Relaxed crystal structures

MnV4O5 (C2/m), relaxed in HSE06:
{"group": "C2/m", "cell": {"a": 21.752, "b": 3.136, "c": 2.97, "beta": 97.35}, "sites": [["Mn", "2a", 0, 0, 0], ["V", "4i", 0.2007, 0, 0.1659], ["V", "4i", 0.399, 0, 0.3615], ["O", "2d", 0, 0.5, 0.5], ["O", "4i", 0.1023, 0, 0.1362], ["O", "4i", 0.2999, 0, 0.3305]]}

MnV4O5 (C2/m), relaxed in r2SCAN+U:
{"group": "C2/m", "cell": {"a": 15.231, "b": 3.16, "c": 4.337, "beta": 102.05}, "sites": [["Mn", "2a", 0, 0, 0], ["V", "4i", 0.2018, 0, 0.1974], ["V", "4i", 0.3994, 0, 0.4074], ["O", "2c", 0, 0, 0.5], ["O", "4i", 0.1991, 0, 0.6952], ["O", "4i", 0.3959, 0, 0.9047]]}

MnV4O5 (P63/mmc), relaxed in r2SCAN+U:
{"group": "P6_3/mmc", "cell": {"a": 2.992, "c": 26.348}, "sites": [["Mn", "2a", 0, 0, 0], ["V", "4e", 0, 0, 0.1012], ["V", "4e", 0, 0, 0.2004], ["O", "2c", "1/3", "2/3", 0.25], ["O", "4f", "1/3", "2/3", 0.6508], ["O", "4f", "1/3", "2/3", 0.0523]]}

MnV4O5 (Cmcm), relaxed in r2SCAN+U:
{"group": "Cmcm", "cell": {"a": 3.126, "b": 5.134, "c": 25.538}, "sites": [["Mn", "4a", 0, 0, 0], ["V", "8f", 0, 0.3336, 0.1006], ["V", "8f", 0, 0.3599, 0.6997], ["O", "4c", 0, 0.2983, 0.25], ["O", "8f", 0, 0.0135, 0.6502], ["O", "8f", 0, 0.3291, 0.5514]]}

MnV4O5 (Cmc21), relaxed in r2SCAN+U:
{"group": "Cmc2_1", "cell": {"a": 3.133, "b": 5.104, "c": 25.582}, "sites": [["Mn", "4a", 0, 0.1823, 0], ["V", "4a", 0, 0.1284, 0.2986], ["V", "4a", 0, 0.1286, 0.3994], ["V", "4a", 0, 0.1782, 0.6996], ["V", "4a", 0, 0.4831, 0.6006], ["O", "4a", 0, 0.1449, 0.5514], ["O", "4a", 0, 0.1686, 0.1502], ["O", "4a", 0, 0.2144, 0.8489], ["O", "4a", 0, 0.4731, 0.4484], ["O", "4a", 0, 0.4754, 0.2491]]}
